Relaxed surfaces of Sn3Ga16Zn5As24 (P2)

Miller indices refer to the conventional cell with roughly a = 8.1 Å, b = 5.7 Å, c = 24.2 Å, beta = 89.8°. A slab's termination, or an adsorbate's site, needn't be the most stable one. Unless it was free, the lattice is the bulk crystal's, which may come from another functional.

A (001) slab (24 As, 16 Ga, 3 Sn and 5 Zn atoms), relaxed in r2SCAN with the first 25 atoms held:
48
Lattice="5.7061 0 0 0 8.0822 0 0 0 36.6278" pbc="T T F"
As 1.441 0.03 13.111
Ga 2.869 2.038 13.126
As 1.428 4.065 13.117
Ga 2.841 6.096 13.108
Ga 0.01 0.034 15.101
As 4.295 2.039 15.125
Ga 5.677 4.063 15.097
As 4.279 6.098 15.109
As 1.508 4.044 17.025
As 1.407 0.041 17.123
Zn 2.848 2 17.079
Ga 2.82 6.126 17.095
Ga 0.002 0.019 19.126
As 4.175 1.945 19.137
Sn 5.698 4.055 19.14
As 4.182 6.17 19.162
As 1.475 8.072 21.11
Ga 2.841 2.027 21.203
Zn 2.85 6.069 21.196
As 1.473 4.067 21.292
As 4.18 5.976 23.24
Sn 5.703 0 23.257
As 4.18 2.106 23.274
Ga 5.693 4.041 23.257
As 1.473 4.015 25.222
As 4.201 2.042 6.951
As 4.2 6.095 6.953
Ga 5.39 0.027 7.631
Ga 5.351 4.069 7.602
Ga 2.913 2.046 9.06
Ga 2.917 6.091 9.067
As 1.51 0.027 9.194
As 1.48 4.069 9.174
Zn 0.005 0.03 11.132
As 4.284 2.031 11.126
Ga 5.669 4.066 11.141
As 4.289 6.106 11.133
Zn 2.843 2.006 25.304
Ga 2.855 6.048 25.31
As 1.471 8.08 25.405
As 4.245 1.903 27.293
Sn 0.035 4.035 27.441
As 4.207 6.144 27.363
Ga 0.062 8.051 27.474
Ga 2.463 1.95 28.943
Zn 2.449 6.047 29.01
As 1.261 8.063 29.589
As 1.363 3.986 29.673

A (001) slab (24 As, 16 Ga, 3 Sn and 5 Zn atoms), relaxed in r2SCAN with the first 24 atoms held:
48
Lattice="5.7061 0 0 0 8.0822 0 0 0 36.5573" pbc="T T F"
As 1.508 4.044 13.037
As 1.407 0.041 13.134
Zn 2.848 2 13.091
Ga 2.82 6.126 13.107
Ga 0.002 0.019 15.137
As 4.175 1.945 15.149
Sn 5.698 4.055 15.152
As 4.182 6.17 15.173
As 1.475 8.072 17.122
Ga 2.841 2.027 17.214
Zn 2.85 6.069 17.208
As 1.473 4.067 17.303
Sn 5.703 0 19.268
As 4.18 2.106 19.285
Ga 5.693 4.041 19.268
As 4.18 5.976 19.251
As 1.473 4.015 21.233
Zn 2.85 2.013 21.329
Ga 2.841 6.055 21.322
As 1.475 0.011 21.415
As 4.182 1.912 23.363
Sn 5.698 4.027 23.385
As 4.175 6.138 23.388
Ga 0.002 8.064 23.399
As 4.135 6.045 6.875
As 4.317 2.017 7.059
Ga 5.331 4.115 7.593
Zn 5.37 7.97 7.551
Ga 2.917 6.098 8.998
As 1.483 0.031 9.138
Ga 2.923 2.039 9.057
As 1.486 4.075 9.164
Ga 0.019 0.032 11.111
As 4.294 2.035 11.14
Ga 5.678 4.065 11.118
As 4.265 6.103 11.103
Ga 2.819 1.956 25.414
Zn 2.848 6.079 25.44
As 1.394 8.042 25.416
As 1.489 4.035 25.513
As 4.302 1.985 27.396
As 4.339 6.041 27.377
Ga 0.011 4.012 27.523
Ga 0.038 8.055 27.494
Ga 2.508 6.036 28.931
Ga 2.464 1.992 28.967
As 1.311 4.023 29.62
As 1.307 8.047 29.611

A (012) slab (48 As, 32 Ga, 6 Sn and 10 Zn atoms), relaxed in r2SCAN with the first 32 atoms held:
96
Lattice="8.0822 0 0 -0.0545 26.7997 0 0 0 23.5331" pbc="T T F"
Ga 6.042 16.407 10.624
Ga -0.036 23.061 10.618
Sn 4.001 23.079 10.615
Zn 2.013 3.08 10.668
Ga 6.055 3.078 10.658
Ga 4.019 9.825 10.66
Ga 8.049 9.804 10.694
Ga 1.984 16.412 10.658
As 5.976 0.634 10.987
As 2.106 0.665 11.002
As -0.013 20.65 11.036
As 8.041 7.381 11.098
As 1.975 13.999 11.092
As 6.053 14.007 11.096
As 3.989 20.52 11.086
As 4.038 7.426 11.23
Ga 4.014 13.418 12.338
Zn 1.945 19.998 12.321
Ga 6.072 20.024 12.303
Sn 0 0.001 12.373
Ga 4.041 0.006 12.363
Ga 1.956 6.804 12.387
Zn 6.083 6.806 12.419
Zn -0.027 13.399 12.377
As 1.912 4.354 12.74
As 6.138 4.379 12.744
As 4.017 10.996 12.823
As 8.053 10.997 12.836
As 1.984 17.613 12.799
As 6.043 17.606 12.777
As 8.017 24.229 12.796
As 4.012 24.395 12.871
Sn 7.387 2.255 7.314
As 6.183 6.529 7.292
As 8.042 13.144 7.326
As 4.024 13.174 7.349
As 1.988 19.817 7.275
As 6.053 19.84 7.304
As -0.016 26.601 7.35
As 3.911 26.647 7.287
As 1.916 6.487 7.366
Ga 4.706 2.032 7.65
Zn 8.022 15.365 7.912
Zn 1.936 22.04 7.862
Zn 6.098 8.725 7.969
Ga 4.055 15.341 8.028
Ga 6.106 21.999 8.011
Ga 1.948 8.64 8.126
Ga 1.968 26.446 8.742
Zn 5.968 26.449 8.674
Ga 1.934 13.022 8.819
Ga 0.044 19.563 8.816
Ga 3.961 19.639 8.754
Sn 4.126 6.145 8.897
Ga 6.096 12.936 8.871
Ga 7.994 6.105 8.965
As 1.875 23.906 9.243
As 6.131 23.955 9.27
As 4.004 3.594 9.388
As 0.017 3.697 9.418
As 6.029 10.515 9.425
As 1.993 10.553 9.444
As -0.035 17.147 9.388
As 4.019 17.194 9.423
Sn 4.076 3.773 14.138
Ga 0.018 17.213 14.129
Ga 2.007 23.833 14.143
Ga 7.98 3.683 14.18
Ga 1.917 10.454 14.178
Ga 6.098 10.571 14.16
Ga 3.935 17.163 14.167
Zn 5.989 23.702 14.188
As 8.047 14.794 14.443
As 2.108 21.407 14.352
As 3.905 1.225 14.521
As 6.044 8.151 14.511
As 6.063 21.204 14.478
As 2.011 7.904 14.637
As 4.018 14.565 14.565
As 8.024 1.185 14.757
Ga 0.144 20.361 15.198
Ga 1.855 13.635 15.33
Ga 6.169 13.637 15.345
Ga 5.875 0.112 15.383
Ga 7.927 6.949 15.366
Ga 4.18 6.971 15.397
Zn 1.995 0.073 15.494
Sn 3.941 20.664 16.149
As 1.248 11.534 16.346
As 3.164 18.055 16.349
As 0.652 18.26 16.281
As 2.687 24.788 16.337
As 5.224 24.824 16.322
As 7.352 4.838 16.357
As 6.788 11.547 16.359
As 4.837 4.891 16.462

A (10-1) slab (48 As, 32 Ga, 6 Sn and 10 Zn atoms), relaxed in r2SCAN with the first 44 atoms held:
96
Lattice="5.7061 0 0 0 25.5428 0 0 0 29.6123" pbc="T T F"
Ga 0.002 3.916 11.637
Ga 2.841 10.259 11.626
Ga 5.677 16.534 11.572
Zn 2.85 22.954 11.585
As 1.508 18.358 12.197
As 1.407 5.81 12.288
As 4.29 12.127 12.256
As 4.18 24.865 12.315
Ga 2.841 1.313 12.892
Ga 0.01 7.731 12.916
Ga 2.869 14.026 12.875
Sn 5.698 20.369 12.851
As 4.175 3.3 13.462
As 1.441 9.623 13.538
As 4.295 15.924 13.503
As 1.473 22.415 13.516
Zn 2.848 5.236 14.161
Zn 0.002 11.501 14.158
Zn 2.848 17.767 14.154
Ga 5.693 24.273 14.158
As 1.473 0.587 14.8
As 4.295 7.079 14.813
As 1.441 13.38 14.777
As 4.175 19.703 14.853
Ga 2.869 8.976 15.44
Ga 0.01 15.271 15.399
Ga 2.841 21.69 15.424
Sn 5.698 2.634 15.465
As 1.407 17.192 16.027
As 4.18 23.681 16
As 1.508 4.644 16.119
As 4.29 10.876 16.059
Zn 2.85 0.048 16.73
Ga 5.677 6.469 16.743
Ga 2.841 12.744 16.69
Ga 0.002 19.087 16.678
As 4.279 14.644 17.317
As 1.475 20.962 17.329
As 1.428 8.348 17.367
As 4.182 1.948 17.466
Ga 2.82 16.539 17.914
Ga 5.665 10.231 17.994
Sn 5.703 23.003 17.994
Ga 2.82 3.924 18.074
As 3.667 21.693 7.282
As 3.662 8.976 7.36
As 4.286 0.495 8.029
As 4.328 13.287 8.144
Sn 1.094 4.868 8.173
Ga 1.14 17.382 8.197
As 1.82 20.09 8.188
Ga 3.063 11.182 8.309
Ga 3.088 23.879 8.254
As 1.782 7.503 8.39
Ga 5.598 21.527 8.93
Ga 5.535 8.918 9.08
Zn 3.247 2.353 9.216
Ga 3.137 15.108 9.278
As 4.398 17.214 9.541
As 4.405 4.566 9.58
As 1.256 23.461 9.734
As 1.205 10.854 9.782
Sn 5.625 0.068 10.243
Ga 5.554 12.825 10.277
Ga 2.869 19.104 10.257
Ga 2.889 6.44 10.425
As 1.504 2.072 10.927
As 1.401 14.645 10.934
As 4.216 21.034 10.892
As 4.28 8.324 11.073
As 1.443 12.131 18.526
As 4.21 18.472 18.557
As 1.503 25.054 18.609
As 4.253 5.846 18.702
Ga 0.073 14.007 19.188
Ga 5.699 1.291 19.289
Ga 2.784 7.776 19.373
Zn 2.62 20.17 19.378
As 4.132 9.726 19.907
As 3.962 22.212 19.906
As 1.648 15.841 19.952
As 1.408 3.258 20.058
Ga 0.357 5.604 20.334
Ga 2.701 11.686 20.582
Ga 2.671 24.22 20.587
Sn 5.535 17.697 20.727
As 4.605 0.165 21.226
As 4.66 13.162 21.224
Zn 3.811 15.543 21.21
Zn 3.091 2.033 21.298
Zn 0.337 9.419 21.373
Ga 0.169 21.926 21.362
As 1.573 7.288 21.477
As 1.37 19.803 21.507
As 0.804 11.699 22.247
As 0.787 24.155 22.305
